Relaxed structures: P-3m1 CaZn2P2(10-11) on Pm-3m PbTiO3(100)

2 cells of CaZn2P2(10-11) on 4 of PbTiO3(100), with [1-210] along [010]; the film is strained by +3.1% and −1.8% in the plane and −0.2% along its normal. The learned potential PET-MAD placed the film on the substrate, for up to three pairs of terminations. DFT then relaxed up to 6 Å on each side of the interface, with the rest of the substrate held and the rest of the film rigid, and the same atoms of each slab alone.

The interface (16 Ca, 60 O, 32 P, 20 Pb, 20 Ti and 32 Zn atoms), relaxed in r2SCAN+rVV10:
180
Lattice="3.9296 0 0 0 15.7183 0 0 0 56" pbc="T T F"
Pb 0.438 0.048 6.947
O 1.829 1.958 6.933
Pb 0.438 3.977 6.947
O 1.829 5.888 6.933
Pb 0.438 7.907 6.947
O 1.829 9.817 6.933
Pb 0.438 11.836 6.947
O 1.829 13.747 6.933
Ti 2.093 1.986 8.807
O 1.842 3.921 8.816
Ti 2.093 5.916 8.807
O 1.842 7.851 8.816
Ti 2.093 9.846 8.807
O 1.842 11.78 8.816
Ti 2.093 13.775 8.807
O 1.842 15.71 8.816
O 3.89 1.934 8.854
O 3.89 5.864 8.854
O 3.89 9.793 8.854
O 3.89 13.723 8.854
O 1.879 1.951 10.829
O 1.879 5.88 10.829
O 1.879 9.81 10.829
O 1.879 13.739 10.829
Pb 0.21 0.032 10.862
Pb 0.21 3.962 10.862
Pb 0.21 7.891 10.862
Pb 0.21 11.821 10.862
O 1.965 0 12.79
O 0 1.965 12.79
Ti 1.965 1.965 12.79
O 1.965 3.93 12.79
O 0 5.894 12.79
Ti 1.965 5.894 12.79
O 1.965 7.859 12.79
O 0 9.824 12.79
Ti 1.965 9.824 12.79
O 1.965 11.789 12.79
O 0 13.754 12.79
Ti 1.965 13.754 12.79
Pb 0 0 14.755
O 1.965 1.965 14.755
Pb 0 3.93 14.755
O 1.965 5.894 14.755
Pb 0 7.859 14.755
O 1.965 9.824 14.755
Pb 0 11.789 14.755
O 1.965 13.754 14.755
O 1.965 0 16.72
O 0 1.965 16.72
Ti 1.965 1.965 16.72
O 1.965 3.93 16.72
O 0 5.894 16.72
Ti 1.965 5.894 16.72
O 1.965 7.859 16.72
O 0 9.824 16.72
Ti 1.965 9.824 16.72
O 1.965 11.789 16.72
O 0 13.754 16.72
Ti 1.965 13.754 16.72
Pb 0 0 18.684
O 1.965 1.965 18.684
Pb 0 3.93 18.684
O 1.965 5.894 18.684
Pb 0 7.859 18.684
O 1.965 9.824 18.684
Pb 0 11.789 18.684
O 1.965 13.754 18.684
Ti 1.961 2.023 20.64
O 3.895 5.828 20.627
Ti 1.868 5.975 20.63
O 1.917 7.827 20.623
Ti 1.966 9.882 20.639
O 0.036 13.687 20.627
Ti 2.06 13.834 20.63
O 2.015 15.686 20.623
O 0.062 1.908 20.653
O 2.004 3.882 20.661
O 3.87 9.767 20.653
O 1.928 11.741 20.662
Pb 0.132 0.219 22.64
Pb 3.723 4.122 22.588
O 1.859 5.81 22.595
Pb 3.796 8.079 22.641
Pb 0.206 11.982 22.588
O 2.073 13.669 22.595
O 2.142 1.828 22.663
O 1.789 9.689 22.663
O 3.736 5.991 24.442
O 0.195 13.851 24.441
Ti 1.643 5.952 24.524
Ti 2.288 13.81 24.524
Ti 2.084 2.068 24.641
O 2.106 3.896 24.586
Ti 1.847 9.927 24.641
O 1.824 11.755 24.586
O 0.249 1.772 24.651
O 3.682 9.632 24.652
O 1.753 7.771 24.83
O 2.178 15.63 24.832
Ca 3.573 7.802 26.312
Ca 0.357 15.661 26.311
Zn 3.049 4.267 26.612
Zn 0.886 12.125 26.612
P 1.125 5.47 27.094
P 2.81 13.327 27.094
P 2.629 2.003 27.287
P 1.306 9.861 27.287
Zn 0.79 3.1 28.164
Zn 3.144 10.958 28.164
Zn 1.065 6.041 29.384
Zn 2.872 13.9 29.384
P 3.024 7.157 30.035
P 0.913 15.016 30.035
Ca 2.858 1.426 30.225
Ca 1.079 9.285 30.225
P 0.911 3.646 30.456
P 3.025 11.505 30.456
Zn 2.912 4.868 31.13
Zn 1.024 12.727 31.13
Zn 2.951 7.568 32.397
Zn 0.987 15.427 32.397
P 2.952 0.915 33.105
P 0.987 8.775 33.105
Ca 0.985 3.098 33.31
Ca 2.95 10.957 33.31
P 2.948 5.282 33.516
P 0.984 13.142 33.516
Zn 0.983 6.488 34.223
Zn 2.948 14.347 34.223
Zn 2.951 1.334 35.477
Zn 0.987 9.194 35.477
P 0.987 2.541 36.185
P 2.952 10.4 36.185
Ca 2.95 4.724 36.39
Ca 0.985 12.583 36.39
P 0.984 6.908 36.596
P 2.948 14.767 36.596
Zn 0.983 0.254 37.304
Zn 2.948 8.113 37.304
Zn 0.987 2.96 38.557
Zn 2.951 10.819 38.557
P 2.952 4.166 39.265
P 0.987 12.026 39.265
Ca 0.985 6.349 39.471
Ca 2.95 14.208 39.471
P 0.984 0.674 39.676
P 2.948 8.533 39.676
Zn 2.948 1.879 40.384
Zn 0.983 9.739 40.384
Zn 2.951 4.585 41.637
Zn 0.987 12.445 41.637
P 0.987 5.792 42.346
P 2.952 13.651 42.346
Ca 0.985 0.116 42.551
Ca 2.95 7.975 42.551
P 2.948 2.3 42.757
P 0.984 10.159 42.757
Zn 0.983 3.505 43.464
Zn 2.948 11.364 43.464
Zn 0.987 6.211 44.718
Zn 2.951 14.07 44.718
P 2.949 7.429 45.381
P 0.984 15.288 45.381
Ca 2.948 1.758 45.612
Ca 0.983 9.617 45.612
P 0.984 3.95 45.833
P 2.948 11.809 45.833
Zn 2.949 5.178 46.557
Zn 0.985 13.038 46.557
Zn 0.984 0.225 47.665
Zn 2.949 8.084 47.665
P 2.948 1.245 48.573
P 0.983 9.104 48.573
Ca 0.983 3.419 48.681
Ca 2.948 11.278 48.681
P 2.95 5.561 48.954
P 0.985 13.421 48.954
Zn 0.985 6.799 49.076
Zn 2.95 14.658 49.076

The strained slab of P-3m1 CaZn2P2(10-11) alone (16 Ca, 32 P and 32 Zn atoms), relaxed in r2SCAN+rVV10:
80
Lattice="3.9296 0 0 0 15.7183 0 0 0 35.84" pbc="T T F"
Zn 2.953 4.264 6.775
Zn 0.988 12.123 6.775
P 0.989 5.5 6.891
P 2.953 13.36 6.891
Ca 2.953 7.629 7.165
Ca 0.988 15.489 7.165
P 2.953 1.954 7.276
P 0.988 9.813 7.276
Zn 0.988 2.965 8.17
Zn 2.953 10.825 8.17
Zn 0.989 5.889 9.287
Zn 2.953 13.748 9.287
P 2.953 7.093 10.017
P 0.989 14.952 10.017
Ca 2.953 1.419 10.239
Ca 0.988 9.279 10.239
P 0.988 3.624 10.457
P 2.952 11.484 10.457
Zn 2.953 4.816 11.141
Zn 0.988 12.675 11.141
Zn 2.955 7.558 12.389
Zn 0.99 15.417 12.389
P 2.955 0.905 13.097
P 0.991 8.764 13.097
Ca 0.989 3.088 13.302
Ca 2.954 10.947 13.302
P 2.952 5.272 13.508
P 0.987 13.131 13.508
Zn 0.986 6.477 14.215
Zn 2.951 14.336 14.215
Zn 2.955 1.324 15.469
Zn 0.99 9.183 15.469
P 0.991 2.531 16.177
P 2.955 10.39 16.177
Ca 2.954 4.713 16.382
Ca 0.989 12.572 16.382
P 0.987 6.898 16.588
P 2.952 14.757 16.588
Zn 0.986 0.244 17.295
Zn 2.951 8.103 17.295
Zn 0.99 2.95 18.549
Zn 2.955 10.809 18.549
P 2.955 4.156 19.257
P 0.991 12.015 19.257
Ca 0.989 6.339 19.462
Ca 2.954 14.198 19.462
P 0.987 0.664 19.668
P 2.952 8.523 19.668
Zn 2.951 1.869 20.376
Zn 0.986 9.728 20.376
Zn 2.955 4.575 21.629
Zn 0.99 12.434 21.629
P 0.991 5.781 22.337
P 2.955 13.641 22.337
Ca 0.989 0.105 22.543
Ca 2.954 7.964 22.543
P 2.952 2.289 22.748
P 0.987 10.148 22.748
Zn 0.986 3.494 23.456
Zn 2.951 11.354 23.456
Zn 0.99 6.2 24.709
Zn 2.955 14.06 24.709
P 2.953 7.419 25.373
P 0.988 15.278 25.373
Ca 2.951 1.748 25.604
Ca 0.987 9.607 25.604
P 0.987 3.939 25.825
P 2.952 11.798 25.825
Zn 2.953 5.168 26.549
Zn 0.988 13.027 26.549
Zn 0.987 0.214 27.657
Zn 2.952 8.073 27.657
P 2.951 1.234 28.565
P 0.986 9.094 28.565
Ca 0.987 3.408 28.672
Ca 2.951 11.268 28.672
P 2.953 5.551 28.946
P 0.988 13.41 28.946
Zn 0.988 6.788 29.068
Zn 2.953 14.648 29.068

The interface (16 Ca, 60 O, 32 P, 20 Pb, 20 Ti and 32 Zn atoms), relaxed in r2SCAN+rVV10:
180
Lattice="3.9296 0 0 0 15.7183 0 0 0 56" pbc="T T F"
O 2.028 0.051 6.833
O 0.057 2.022 6.829
O 2.028 3.98 6.833
O 0.057 5.951 6.829
O 2.028 7.91 6.833
O 0.057 9.881 6.829
O 2.028 11.839 6.833
O 0.057 13.81 6.829
Ti 1.885 1.895 6.973
Ti 1.885 5.824 6.973
Ti 1.885 9.754 6.973
Ti 1.885 13.684 6.973
Pb 3.807 3.829 8.665
Pb 3.807 7.758 8.665
Pb 3.807 11.688 8.665
Pb 3.807 15.617 8.665
O 2.018 2.011 8.798
O 2.018 5.941 8.798
O 2.018 9.871 8.798
O 2.018 13.8 8.798
O 2.021 0.035 10.797
Ti 1.895 1.903 10.818
O 0.043 2.012 10.796
O 2.021 3.965 10.797
Ti 1.895 5.833 10.818
O 0.043 5.941 10.796
O 2.021 7.894 10.797
Ti 1.895 9.762 10.818
O 0.043 9.871 10.796
O 2.021 11.824 10.797
Ti 1.895 13.692 10.818
O 0.043 13.801 10.796
Pb 0 0 12.738
O 1.965 1.965 12.738
Pb 0 3.93 12.738
O 1.965 5.894 12.738
Pb 0 7.859 12.738
O 1.965 9.824 12.738
Pb 0 11.789 12.738
O 1.965 13.754 12.738
O 1.965 0 14.703
O 0 1.965 14.703
Ti 1.965 1.965 14.703
O 1.965 3.93 14.703
O 0 5.894 14.703
Ti 1.965 5.894 14.703
O 1.965 7.859 14.703
O 0 9.824 14.703
Ti 1.965 9.824 14.703
O 1.965 11.789 14.703
O 0 13.754 14.703
Ti 1.965 13.754 14.703
Pb 0 0 16.668
O 1.965 1.965 16.668
Pb 0 3.93 16.668
O 1.965 5.894 16.668
Pb 0 7.859 16.668
O 1.965 9.824 16.668
Pb 0 11.789 16.668
O 1.965 13.754 16.668
O 1.965 0 18.633
O 0 1.965 18.633
Ti 1.965 1.965 18.633
O 1.965 3.93 18.633
O 0 5.894 18.633
Ti 1.965 5.894 18.633
O 1.965 7.859 18.633
O 0 9.824 18.633
Ti 1.965 9.824 18.633
O 1.965 11.789 18.633
O 0 13.754 18.633
Ti 1.965 13.754 18.633
O 1.936 1.933 20.592
Pb 0.172 4.003 20.56
O 1.925 5.879 20.593
Pb 0.143 7.91 20.571
O 1.865 9.789 20.592
Pb 0.133 11.854 20.567
O 1.865 13.75 20.595
Pb 0.146 15.715 20.56
Ti 2.12 1.987 22.538
O 1.943 3.915 22.528
O 0.004 5.878 22.538
O 3.833 9.814 22.533
O 1.863 11.779 22.549
O 0.021 1.929 22.562
Ti 2.115 5.949 22.593
O 1.873 7.84 22.576
Ti 2.001 9.836 22.576
O 3.836 13.756 22.564
O 1.903 15.71 22.58
Ti 1.982 13.815 22.652
Pb 0.355 3.98 24.342
Pb 3.887 11.827 24.271
Pb 0.245 0.158 24.497
O 1.977 1.942 24.519
O 1.728 9.796 24.513
O 1.954 5.85 24.568
Pb 0.334 7.854 24.558
O 1.727 13.699 24.576
Zn 2.596 2.248 26.508
Zn 1.401 10.141 26.535
Ca 2.635 5.641 27.006
Ca 1.353 13.524 27.003
P 0.688 3.47 27.189
P 3.312 11.348 27.162
P 3.025 0.035 27.428
P 1.023 7.897 27.456
Zn 1.001 1.11 28.303
Zn 3.042 8.998 28.289
Zn 0.932 3.98 29.514
Zn 3.095 11.846 29.493
P 2.912 5.175 30.129
P 1.115 13.034 30.128
Ca 1 7.331 30.361
Ca 3.029 15.187 30.354
P 1.034 1.673 30.601
P 2.996 9.534 30.595
Zn 2.984 2.882 31.271
Zn 1.044 10.745 31.267
Zn 2.996 5.612 32.517
Zn 1.031 13.471 32.517
P 1.032 6.819 33.225
P 2.996 14.678 33.225
Ca 1.03 1.142 33.431
Ca 2.994 9.001 33.431
P 2.993 3.326 33.637
P 1.028 11.186 33.637
Zn 1.027 4.532 34.344
Zn 2.992 12.391 34.344
Zn 1.031 7.238 35.598
Zn 2.996 15.097 35.598
P 1.032 0.585 36.306
P 2.996 8.444 36.306
Ca 2.994 2.768 36.511
Ca 1.03 10.627 36.511
P 1.028 4.952 36.717
P 2.993 12.811 36.717
Zn 2.992 6.157 37.424
Zn 1.027 14.016 37.424
Zn 1.031 1.004 38.678
Zn 2.996 8.863 38.678
P 2.996 2.21 39.386
P 1.032 10.07 39.386
Ca 1.03 4.393 39.591
Ca 2.994 12.252 39.591
P 2.993 6.577 39.797
P 1.028 14.437 39.797
Zn 1.027 7.782 40.504
Zn 2.992 15.642 40.504
Zn 2.996 2.629 41.758
Zn 1.031 10.488 41.758
P 1.032 3.836 42.466
P 2.996 11.695 42.466
Ca 2.994 6.019 42.671
Ca 1.03 13.878 42.671
P 2.993 0.344 42.877
P 1.028 8.203 42.877
Zn 1.027 1.549 43.584
Zn 2.992 9.408 43.584
Zn 1.031 4.255 44.838
Zn 2.996 12.114 44.838
P 2.994 5.473 45.501
P 1.029 13.332 45.501
Ca 1.028 7.661 45.732
Ca 2.993 15.52 45.732
P 1.028 1.993 45.954
P 2.993 9.853 45.954
Zn 2.994 3.222 46.677
Zn 1.029 11.082 46.677
Zn 2.993 6.128 47.786
Zn 1.028 13.987 47.786
P 1.027 7.148 48.693
P 2.992 15.007 48.693
Ca 1.028 1.463 48.801
Ca 2.992 9.322 48.801
P 2.994 3.605 49.074
P 1.029 11.465 49.074
Zn 1.029 4.843 49.197
Zn 2.994 12.702 49.197
